Relaxed structures from a DFT study of BCl3 adsorbed on Ru(0001), with a full layer of H in fcc hollows

They can include metastable forms and reference structures, such as a clean host or a free molecule. Learned potentials proposed many of the starting structures, and made any amorphous part.

A slab (BCl3H16Ru64), relaxed in r2SCAN+rVV10 with the first 32 atoms held:
84
Lattice="10.788 0 0 -5.394 9.3427 0 0 0 28" pbc="T T F"
Ru 0 1.557 5
Ru 2.697 1.557 5
Ru 5.394 1.557 5
Ru 8.091 1.557 5
Ru -1.349 3.893 5
Ru 1.349 3.893 5
Ru 4.045 3.893 5
Ru 6.743 3.893 5
Ru -2.697 6.229 5
Ru 0 6.229 5
Ru 2.697 6.229 5
Ru 5.394 6.229 5
Ru -4.045 8.564 5
Ru -1.349 8.564 5
Ru 1.349 8.564 5
Ru 4.045 8.564 5
Ru 1.349 0.779 7.126
Ru 4.045 0.779 7.126
Ru 6.743 0.779 7.126
Ru 9.44 0.779 7.126
Ru 0 3.114 7.126
Ru 2.697 3.114 7.126
Ru 5.394 3.114 7.126
Ru 8.091 3.114 7.126
Ru -1.349 5.45 7.126
Ru 1.349 5.45 7.126
Ru 4.045 5.45 7.126
Ru 6.743 5.45 7.126
Ru -2.697 7.786 7.126
Ru 0 7.786 7.126
Ru 2.697 7.786 7.126
Ru 5.394 7.786 7.126
Ru 0.005 1.555 9.234
Ru 2.702 1.555 9.233
Ru 5.399 1.555 9.231
Ru 8.096 1.555 9.232
Ru -1.344 3.89 9.232
Ru 1.354 3.89 9.232
Ru 4.051 3.89 9.232
Ru 6.747 3.89 9.232
Ru -2.692 6.226 9.231
Ru 0.005 6.226 9.232
Ru 2.703 6.226 9.231
Ru 5.399 6.226 9.232
Ru -4.041 8.561 9.232
Ru -1.343 8.561 9.233
Ru 1.353 8.562 9.233
Ru 4.051 8.561 9.232
Ru 1.355 0.775 11.336
Ru 4.054 0.775 11.337
Ru 6.75 0.775 11.337
Ru 9.448 0.775 11.337
Ru 0.008 3.109 11.336
Ru 2.706 3.111 11.338
Ru 5.402 3.11 11.337
Ru 8.098 3.111 11.337
Ru -1.342 5.446 11.337
Ru 1.357 5.446 11.337
Ru 4.053 5.446 11.337
Ru 6.751 5.446 11.337
Ru -2.689 7.781 11.337
Ru 0.008 7.782 11.338
Ru 2.705 7.781 11.337
Ru 5.402 7.781 11.338
H -1.343 2.335 12.367
H 1.364 2.334 12.367
H 4.053 2.329 12.375
H 6.755 2.329 12.375
H -2.685 4.664 12.375
H 0.01 4.676 12.365
H 2.705 4.664 12.375
H 5.404 4.666 12.373
H -4.035 7.004 12.375
H -1.339 7.001 12.374
H 1.36 7.001 12.374
H 4.056 7.004 12.375
H -5.384 9.33 12.368
H -2.679 9.332 12.367
H 0.01 9.338 12.374
H 2.699 9.332 12.367
Cl 1.504 0.726 15.259
Cl 9.279 0.776 15.258
B 0.012 1.622 15.255
Cl 0.04 3.362 15.258

A slab (BCl3H16Ru64), relaxed in r2SCAN+rVV10 with the first 32 atoms held:
84
Lattice="10.788 0 0 -5.394 9.3427 0 0 0 28" pbc="T T F"
Ru 0 1.557 5
Ru 2.697 1.557 5
Ru 5.394 1.557 5
Ru 8.091 1.557 5
Ru -1.349 3.893 5
Ru 1.349 3.893 5
Ru 4.045 3.893 5
Ru 6.743 3.893 5
Ru -2.697 6.229 5
Ru 0 6.229 5
Ru 2.697 6.229 5
Ru 5.394 6.229 5
Ru -4.045 8.564 5
Ru -1.349 8.564 5
Ru 1.349 8.564 5
Ru 4.045 8.564 5
Ru 1.349 0.779 7.126
Ru 4.045 0.779 7.126
Ru 6.743 0.779 7.126
Ru 9.44 0.779 7.126
Ru 0 3.114 7.126
Ru 2.697 3.114 7.126
Ru 5.394 3.114 7.126
Ru 8.091 3.114 7.126
Ru -1.349 5.45 7.126
Ru 1.349 5.45 7.126
Ru 4.045 5.45 7.126
Ru 6.743 5.45 7.126
Ru -2.697 7.786 7.126
Ru 0 7.786 7.126
Ru 2.697 7.786 7.126
Ru 5.394 7.786 7.126
Ru 0.005 1.554 9.233
Ru 2.702 1.554 9.233
Ru 5.399 1.555 9.232
Ru 8.096 1.555 9.232
Ru -1.344 3.89 9.232
Ru 1.354 3.89 9.233
Ru 4.051 3.89 9.232
Ru 6.747 3.891 9.232
Ru -2.692 6.226 9.232
Ru 0.005 6.226 9.232
Ru 2.702 6.226 9.232
Ru 5.399 6.226 9.232
Ru -4.041 8.561 9.232
Ru -1.343 8.561 9.232
Ru 1.354 8.562 9.233
Ru 4.051 8.561 9.232
Ru 1.356 0.774 11.336
Ru 4.053 0.774 11.338
Ru 6.75 0.774 11.337
Ru 9.447 0.774 11.338
Ru 0.007 3.11 11.336
Ru 2.705 3.11 11.336
Ru 5.402 3.11 11.337
Ru 8.098 3.11 11.338
Ru -1.341 5.446 11.337
Ru 1.356 5.446 11.338
Ru 4.053 5.446 11.337
Ru 6.75 5.446 11.338
Ru -2.689 7.781 11.337
Ru 0.008 7.782 11.337
Ru 2.705 7.781 11.337
Ru 5.401 7.781 11.337
H 1.358 2.33 12.364
H 4.062 2.325 12.369
H 6.753 2.331 12.374
H 9.443 2.325 12.369
H -2.685 4.664 12.375
H 0.012 4.674 12.369
H 2.706 4.674 12.369
H 5.402 4.664 12.375
H -4.035 7.004 12.375
H -1.339 7.001 12.374
H 1.359 7.001 12.374
H 4.057 7.001 12.374
H -2.679 9.334 12.369
H 0.01 9.337 12.374
H 2.708 9.337 12.374
H 5.397 9.334 12.369
Cl 1.357 0.584 15.269
B 1.358 2.324 15.264
Cl -0.149 3.196 15.27
Cl 2.866 3.193 15.268

A slab (BCl3H16Ru64), relaxed in r2SCAN+rVV10 with the first 32 atoms held:
84
Lattice="10.788 0 0 -5.394 9.3427 0 0 0 28" pbc="T T F"
Ru 0 1.557 5
Ru 2.697 1.557 5
Ru 5.394 1.557 5
Ru 8.091 1.557 5
Ru -1.349 3.893 5
Ru 1.349 3.893 5
Ru 4.045 3.893 5
Ru 6.743 3.893 5
Ru -2.697 6.229 5
Ru 0 6.229 5
Ru 2.697 6.229 5
Ru 5.394 6.229 5
Ru -4.045 8.564 5
Ru -1.349 8.564 5
Ru 1.349 8.564 5
Ru 4.045 8.564 5
Ru 1.349 0.779 7.126
Ru 4.045 0.779 7.126
Ru 6.743 0.779 7.126
Ru 9.44 0.779 7.126
Ru 0 3.114 7.126
Ru 2.697 3.114 7.126
Ru 5.394 3.114 7.126
Ru 8.091 3.114 7.126
Ru -1.349 5.45 7.126
Ru 1.349 5.45 7.126
Ru 4.045 5.45 7.126
Ru 6.743 5.45 7.126
Ru -2.697 7.786 7.126
Ru 0 7.786 7.126
Ru 2.697 7.786 7.126
Ru 5.394 7.786 7.126
Ru 0.005 1.554 9.232
Ru 2.702 1.555 9.233
Ru 5.399 1.554 9.23
Ru 8.096 1.555 9.233
Ru -1.343 3.89 9.233
Ru 1.354 3.89 9.233
Ru 4.05 3.89 9.233
Ru 6.748 3.89 9.233
Ru -2.692 6.226 9.232
Ru 0.005 6.226 9.233
Ru 2.702 6.226 9.232
Ru 5.399 6.226 9.231
Ru -4.04 8.562 9.231
Ru -1.343 8.561 9.233
Ru 1.353 8.562 9.233
Ru 4.05 8.562 9.231
Ru 1.355 0.776 11.336
Ru 4.053 0.774 11.338
Ru 6.75 0.775 11.338
Ru 9.448 0.776 11.336
Ru 0.008 3.109 11.338
Ru 2.705 3.11 11.339
Ru 5.402 3.11 11.337
Ru 8.099 3.11 11.339
Ru -1.342 5.446 11.338
Ru 1.357 5.446 11.338
Ru 4.052 5.446 11.336
Ru 6.751 5.445 11.336
Ru -2.688 7.78 11.336
Ru 0.008 7.781 11.339
Ru 2.704 7.78 11.336
Ru 5.402 7.781 11.335
H -1.338 2.329 12.375
H 1.359 2.329 12.375
H 4.056 2.33 12.374
H 6.752 2.33 12.374
H -2.687 4.666 12.375
H 0.01 4.666 12.373
H 2.708 4.666 12.375
H 5.404 4.66 12.366
H -4.042 7.004 12.367
H -1.338 7.002 12.375
H 1.36 7.002 12.375
H 4.061 7.006 12.368
H -5.383 9.33 12.368
H -2.682 9.341 12.366
H 0.01 9.337 12.374
H 2.702 9.339 12.366
Cl 5.359 6.024 15.282
B 5.437 7.762 15.275
Cl -3.806 8.564 15.282
Cl 3.97 8.699 15.281

A slab (BCl3H16Ru64), relaxed in r2SCAN+rVV10 with the first 32 atoms held:
84
Lattice="10.788 0 0 -5.394 9.3427 0 0 0 28" pbc="T T F"
Ru 0 1.557 5
Ru 2.697 1.557 5
Ru 5.394 1.557 5
Ru 8.091 1.557 5
Ru -1.349 3.893 5
Ru 1.349 3.893 5
Ru 4.045 3.893 5
Ru 6.743 3.893 5
Ru -2.697 6.229 5
Ru 0 6.229 5
Ru 2.697 6.229 5
Ru 5.394 6.229 5
Ru -4.045 8.564 5
Ru -1.349 8.564 5
Ru 1.349 8.564 5
Ru 4.045 8.564 5
Ru 1.349 0.779 7.126
Ru 4.045 0.779 7.126
Ru 6.743 0.779 7.126
Ru 9.44 0.779 7.126
Ru 0 3.114 7.126
Ru 2.697 3.114 7.126
Ru 5.394 3.114 7.126
Ru 8.091 3.114 7.126
Ru -1.349 5.45 7.126
Ru 1.349 5.45 7.126
Ru 4.045 5.45 7.126
Ru 6.743 5.45 7.126
Ru -2.697 7.786 7.126
Ru 0 7.786 7.126
Ru 2.697 7.786 7.126
Ru 5.394 7.786 7.126
Ru 0.005 1.554 9.233
Ru 2.702 1.555 9.232
Ru 5.399 1.555 9.232
Ru 8.096 1.555 9.233
Ru -1.344 3.89 9.232
Ru 1.353 3.89 9.232
Ru 4.051 3.89 9.232
Ru 6.747 3.889 9.232
Ru -2.692 6.226 9.232
Ru 0.005 6.226 9.233
Ru 2.702 6.226 9.232
Ru 5.399 6.226 9.232
Ru -4.04 8.562 9.233
Ru -1.343 8.562 9.232
Ru 1.353 8.562 9.232
Ru 4.05 8.561 9.232
Ru 1.357 0.773 11.335
Ru 4.053 0.774 11.338
Ru 6.75 0.774 11.337
Ru 9.447 0.776 11.336
Ru 0.007 3.111 11.337
Ru 2.705 3.111 11.337
Ru 5.402 3.11 11.338
Ru 8.099 3.11 11.338
Ru -1.341 5.445 11.338
Ru 1.356 5.446 11.338
Ru 4.053 5.446 11.338
Ru 6.75 5.445 11.337
Ru -2.689 7.782 11.337
Ru 0.007 7.781 11.337
Ru 2.705 7.78 11.337
Ru 5.4 7.781 11.335
H -1.337 2.333 12.374
H 1.359 2.338 12.363
H 4.053 2.329 12.374
H 6.754 2.328 12.374
H -2.688 4.666 12.374
H 0.01 4.665 12.374
H 2.707 4.665 12.374
H 5.405 4.668 12.375
H -4.03 6.996 12.363
H -1.339 7.002 12.374
H 1.36 7.002 12.373
H 4.053 7.002 12.374
H -5.382 9.336 12.365
H -2.685 9.335 12.374
H 0.011 9.338 12.374
H 2.698 9.334 12.364
Cl 9.168 0.42 15.286
Cl 1.284 1.233 15.291
Cl 5.931 7.655 15.292
B -5.328 9.331 15.284

A slab (BCl3H16Ru64), relaxed in rev-vdW-DF2 with the first 32 atoms held:
84
Lattice="10.8452 0 0 -5.4226 9.3922 0 0 0 28.1484" pbc="T T F"
Ru 0 1.565 5.027
Ru 2.711 1.565 5.027
Ru 5.423 1.565 5.027
Ru 8.134 1.565 5.027
Ru -1.356 3.914 5.027
Ru 1.356 3.914 5.027
Ru 4.066 3.914 5.027
Ru 6.779 3.914 5.027
Ru -2.711 6.262 5.027
Ru 0 6.262 5.027
Ru 2.711 6.262 5.027
Ru 5.423 6.262 5.027
Ru -4.066 8.609 5.027
Ru -1.356 8.609 5.027
Ru 1.356 8.609 5.027
Ru 4.066 8.609 5.027
Ru 1.356 0.783 7.164
Ru 4.066 0.783 7.164
Ru 6.779 0.783 7.164
Ru 9.49 0.783 7.164
Ru 0 3.131 7.164
Ru 2.711 3.131 7.164
Ru 5.423 3.131 7.164
Ru 8.134 3.131 7.164
Ru -1.356 5.479 7.164
Ru 1.356 5.479 7.164
Ru 4.066 5.479 7.164
Ru 6.779 5.479 7.164
Ru -2.711 7.827 7.164
Ru 0 7.827 7.164
Ru 2.711 7.827 7.164
Ru 5.423 7.827 7.164
Ru 0.005 1.563 9.281
Ru 2.717 1.563 9.281
Ru 5.428 1.563 9.28
Ru 8.139 1.563 9.28
Ru -1.351 3.911 9.28
Ru 1.361 3.911 9.28
Ru 4.072 3.911 9.281
Ru 6.783 3.911 9.281
Ru -2.707 6.259 9.28
Ru 0.005 6.259 9.281
Ru 2.717 6.259 9.28
Ru 5.428 6.258 9.281
Ru -4.062 8.607 9.28
Ru -1.35 8.607 9.281
Ru 1.361 8.607 9.281
Ru 4.072 8.607 9.28
Ru 1.362 0.779 11.394
Ru 4.074 0.779 11.396
Ru 6.785 0.779 11.396
Ru 9.497 0.779 11.394
Ru 0.007 3.126 11.394
Ru 2.719 3.127 11.396
Ru 5.43 3.127 11.396
Ru 8.14 3.127 11.396
Ru -1.349 5.475 11.396
Ru 1.363 5.475 11.396
Ru 4.073 5.475 11.396
Ru 6.785 5.475 11.396
Ru -2.705 7.823 11.396
Ru 0.007 7.823 11.397
Ru 2.718 7.823 11.396
Ru 5.43 7.822 11.396
H -1.35 2.345 12.436
H 1.369 2.345 12.436
H 4.074 2.342 12.442
H 6.79 2.342 12.442
H -2.7 4.69 12.442
H 0.009 4.697 12.436
H 2.719 4.69 12.442
H 5.432 4.691 12.44
H -4.058 7.042 12.442
H -1.347 7.039 12.441
H 1.366 7.038 12.442
H 4.077 7.042 12.442
H -5.414 9.382 12.436
H -2.697 9.384 12.436
H 0.009 9.388 12.442
H 2.715 9.384 12.436
Cl 1.516 0.653 15.387
Cl 9.335 0.689 15.385
B 0.013 1.545 15.386
Cl 0.034 3.292 15.384

A slab (BCl3H16Ru64), relaxed in vdW-DF2 with the first 32 atoms held:
84
Lattice="11.1785 0 0 -5.5893 9.6809 0 0 0 29.0136" pbc="T T F"
Ru 0 1.613 5.181
Ru 2.795 1.613 5.181
Ru 5.589 1.613 5.181
Ru 8.384 1.613 5.181
Ru -1.398 4.034 5.181
Ru 1.398 4.034 5.181
Ru 4.191 4.034 5.181
Ru 6.987 4.034 5.181
Ru -2.795 6.455 5.181
Ru 0 6.455 5.181
Ru 2.795 6.455 5.181
Ru 5.589 6.455 5.181
Ru -4.191 8.874 5.181
Ru -1.398 8.874 5.181
Ru 1.398 8.874 5.181
Ru 4.191 8.874 5.181
Ru 1.398 0.807 7.384
Ru 4.191 0.807 7.384
Ru 6.987 0.807 7.384
Ru 9.782 0.807 7.384
Ru 0 3.227 7.384
Ru 2.795 3.227 7.384
Ru 5.589 3.227 7.384
Ru 8.384 3.227 7.384
Ru -1.398 5.647 7.384
Ru 1.398 5.647 7.384
Ru 4.191 5.647 7.384
Ru 6.987 5.647 7.384
Ru -2.795 8.068 7.384
Ru 0 8.068 7.384
Ru 2.795 8.068 7.384
Ru 5.589 8.068 7.384
Ru 0.006 1.61 9.566
Ru 2.801 1.611 9.566
Ru 5.595 1.611 9.565
Ru 8.389 1.611 9.566
Ru -1.392 4.031 9.566
Ru 1.403 4.031 9.566
Ru 4.198 4.031 9.566
Ru 6.992 4.031 9.566
Ru -2.789 6.451 9.565
Ru 0.006 6.451 9.566
Ru 2.8 6.451 9.565
Ru 5.595 6.451 9.566
Ru -4.186 8.871 9.565
Ru -1.392 8.871 9.566
Ru 1.403 8.871 9.566
Ru 4.197 8.871 9.565
Ru 1.404 0.803 11.744
Ru 4.199 0.803 11.747
Ru 6.993 0.804 11.747
Ru 9.788 0.803 11.744
Ru 0.006 3.224 11.744
Ru 2.802 3.224 11.747
Ru 5.596 3.223 11.747
Ru 8.39 3.224 11.747
Ru -1.391 5.644 11.747
Ru 1.404 5.644 11.747
Ru 4.198 5.644 11.747
Ru 6.993 5.644 11.747
Ru -2.788 8.064 11.747
Ru 0.007 8.064 11.748
Ru 2.801 8.063 11.747
Ru 5.596 8.063 11.746
H -1.394 2.417 12.764
H 1.406 2.417 12.764
H 4.196 2.416 12.771
H 6.995 2.416 12.771
H -2.787 4.836 12.771
H 0.006 4.841 12.766
H 2.799 4.836 12.771
H 5.595 4.837 12.768
H -4.186 7.259 12.771
H -1.392 7.257 12.77
H 1.404 7.257 12.77
H 4.199 7.259 12.771
H -5.583 9.675 12.762
H -2.785 9.675 12.765
H 0.006 9.678 12.77
H 2.797 9.675 12.765
Cl 9.678 0.622 15.854
Cl 1.548 0.654 15.857
B 0.015 1.518 15.859
Cl -0.003 3.278 15.857
